Relaxed structures: P-3m1 MgI2(0001) on F-43m InP(111)B

4 cells of MgI2(0001) on 4 of InP(111)B, with [2-1-10] along [10-1]; the film is strained by +0.2% and +0.2% in the plane and +0.1% along its normal. The learned potential PET-MAD placed the film on the substrate, for up to three pairs of terminations. DFT then relaxed up to 6 Å on each side of the interface, with the rest of the substrate held and the rest of the film rigid, and the same atoms of each slab alone.

The interface (24 I, 28 In, 12 Mg and 28 P atoms), relaxed in r2SCAN+rVV10:
92
Lattice="8.3241 0 0 -4.162 7.2089 0 0 0 56" pbc="T T F"
In 4.173 2.575 7.331
In -2.222 5.916 7.33
In 2.248 5.921 7.329
P 0.015 0.289 7.447
P -1.818 3.456 7.446
P 1.844 3.461 7.443
P 0.013 7.205 7.514
In 0.009 0.018 10.034
In -2.058 3.595 10.034
In 2.071 3.595 10.032
In 0.01 7.208 10.124
P 2.083 1.206 10.922
P 6.259 1.204 10.923
P 0.007 4.796 10.923
P 4.169 4.805 10.903
In 2.081 1.202 13.463
In 6.243 1.202 13.463
In 0 4.806 13.463
In 4.162 4.806 13.463
P 0 2.403 14.312
P 4.162 2.403 14.312
P -2.081 6.007 14.312
P 2.081 6.007 14.312
In 0 2.403 16.861
In 4.162 2.403 16.861
In -2.081 6.007 16.861
In 2.081 6.007 16.861
P 0 0 17.711
P 4.162 0 17.711
P -2.081 3.604 17.711
P 2.081 3.604 17.711
In 0 0 20.259
In 4.162 0 20.259
In -2.081 3.604 20.259
In 2.081 3.604 20.259
P 2.081 1.202 21.109
P 6.243 1.202 21.109
P 0 4.806 21.109
P 4.162 4.806 21.109
In 2.081 1.202 23.658
In 6.243 1.202 23.658
In 0 4.806 23.658
In 4.162 4.806 23.658
P -0.004 2.405 24.439
P 4.166 2.405 24.445
P -2.081 6.002 24.445
P 2.079 6.008 24.684
In -0.162 2.491 26.959
In 4.308 2.494 26.966
In -2.091 5.826 26.965
In 2.06 6.014 27.376
P 0.107 0.063 27.886
P 4.022 0.075 27.901
P 2.075 3.472 27.887
P 6.239 3.601 28.157
In 2.053 1.211 29.16
I -0.041 2.394 31.698
I 4.168 2.393 31.696
I -2.098 5.96 31.694
I 2.064 5.983 31.662
Mg 2.066 3.591 33.341
Mg -0.008 7.179 33.339
Mg 4.138 7.178 33.339
Mg 6.225 3.584 33.419
I 2.067 1.176 35.008
I 6.229 1.167 35.029
I -0.006 4.785 35.031
I 4.139 4.786 35.033
I -0.013 2.382 38.567
I 4.149 2.382 38.567
I -2.094 5.986 38.567
I 2.068 5.986 38.567
Mg 2.068 3.583 40.231
Mg 6.23 3.583 40.231
Mg -0.013 7.188 40.231
Mg 4.149 7.188 40.231
I 2.068 1.18 41.896
I 6.23 1.18 41.896
I -0.013 4.785 41.896
I 4.149 4.785 41.896
I -0.017 2.378 45.416
I 4.145 2.378 45.416
I -2.098 5.983 45.416
I 2.064 5.983 45.416
Mg 2.063 3.578 47.074
Mg 6.225 3.578 47.074
Mg -0.018 7.182 47.074
Mg 4.144 7.182 47.074
I 2.065 1.177 48.725
I 6.227 1.177 48.725
I -0.016 4.781 48.725
I 4.146 4.781 48.725

The strained slab of P-3m1 MgI2(0001) alone (24 I and 12 Mg atoms), relaxed in r2SCAN+rVV10:
36
Lattice="8.3241 0 0 -4.162 7.2089 0 0 0 30.24" pbc="T T F"
I -0.004 2.39 6.623
I 4.157 2.391 6.626
I -2.087 5.995 6.626
I 2.078 5.995 6.624
Mg 2.076 3.595 8.278
Mg 6.24 3.594 8.279
Mg -0.004 7.198 8.279
Mg 4.158 7.201 8.278
I 2.076 1.188 9.938
I 6.239 1.187 9.941
I -0.005 4.791 9.941
I 4.158 4.793 9.936
I -0.001 2.392 13.458
I 4.161 2.392 13.458
I -2.082 5.997 13.458
I 2.08 5.997 13.458
Mg 2.08 3.594 15.123
Mg 6.242 3.594 15.123
Mg -0.001 7.198 15.123
Mg 4.161 7.198 15.123
I 2.08 1.191 16.787
I 6.242 1.191 16.787
I -0.001 4.795 16.787
I 4.161 4.795 16.787
I -0.005 2.389 20.307
I 4.157 2.389 20.307
I -2.086 5.993 20.307
I 2.076 5.993 20.307
Mg 2.075 3.588 21.965
Mg 6.237 3.588 21.965
Mg -0.006 7.193 21.965
Mg 4.156 7.193 21.965
I 2.077 1.187 23.617
I 6.239 1.187 23.617
I -0.004 4.792 23.617
I 4.158 4.792 23.617

The interface (24 I, 28 In, 12 Mg and 28 P atoms), relaxed in r2SCAN+rVV10:
92
Lattice="8.3241 0 0 -4.162 7.2089 0 0 0 57.6" pbc="T T F"
P -2.079 6.01 7.158
In -2.077 3.839 8.726
In -3.952 7.098 8.732
In -0.203 7.091 8.733
P 6.247 1.202 9.316
In 2.088 3.614 9.617
P 2.087 1.191 9.907
P -0.014 4.817 9.906
P 4.189 4.822 9.908
In 6.242 1.203 12.096
In 2.081 1.203 12.432
In 0.002 4.806 12.432
In 4.161 4.806 12.433
P 0 2.403 13.192
P 4.162 2.403 13.192
P -2.081 6.007 13.192
P 2.081 6.007 13.192
In 0 2.403 15.741
In 4.162 2.403 15.741
In -2.081 6.007 15.741
In 2.081 6.007 15.741
P 0 0 16.591
P 4.162 0 16.591
P -2.081 3.604 16.591
P 2.081 3.604 16.591
In 0 0 19.139
In 4.162 0 19.139
In -2.081 3.604 19.139
In 2.081 3.604 19.139
P 2.081 1.202 19.989
P 6.243 1.202 19.989
P 0 4.806 19.989
P 4.162 4.806 19.989
In 2.081 1.202 22.538
In 6.243 1.202 22.538
In 0 4.806 22.538
In 4.162 4.806 22.538
P 0 2.403 23.387
P 4.162 2.403 23.387
P -2.081 6.007 23.387
P 2.081 6.007 23.387
In -0.01 2.382 25.935
In 4.153 2.406 25.947
In -2.106 6.019 25.935
In 2.091 6.021 25.935
P 8.318 0 26.751
P -2.055 3.624 26.795
P 2.037 3.626 26.79
P -0.007 7.172 26.795
In 8.314 -0.001 29.3
In 4.149 0.48 29.299
In 2.482 3.366 29.291
In 5.815 3.365 29.298
P 2.003 1.17 30.379
P 6.298 1.163 30.377
P 4.145 4.879 30.378
I -0.01 2.422 33.48
I 4.152 2.408 33.498
I -2.08 6.006 33.476
I 2.057 6.005 33.48
Mg 4.153 0.008 35.149
Mg 8.314 0.004 35.134
Mg 6.232 3.607 35.149
Mg 2.077 3.606 35.15
I 2.066 1.199 36.807
I 6.243 1.201 36.807
I -0.006 4.809 36.812
I 4.157 4.817 36.807
I -0.005 2.407 40.342
I 4.157 2.407 40.342
I -2.086 6.011 40.342
I 2.076 6.011 40.342
Mg 4.157 0.004 42.006
Mg 8.319 0.004 42.006
Mg 2.076 3.608 42.006
Mg 6.238 3.608 42.006
I 2.076 1.205 43.67
I 6.238 1.205 43.67
I -0.005 4.81 43.67
I 4.157 4.81 43.67
I -0.009 2.403 47.191
I 4.153 2.403 47.191
I -2.09 6.008 47.191
I 2.072 6.008 47.191
Mg 2.071 3.603 48.849
Mg 6.234 3.603 48.849
Mg -0.009 7.207 48.849
Mg 4.152 7.207 48.849
I 2.074 1.202 50.5
I 6.236 1.202 50.5
I -0.008 4.806 50.5
I 4.155 4.806 50.5
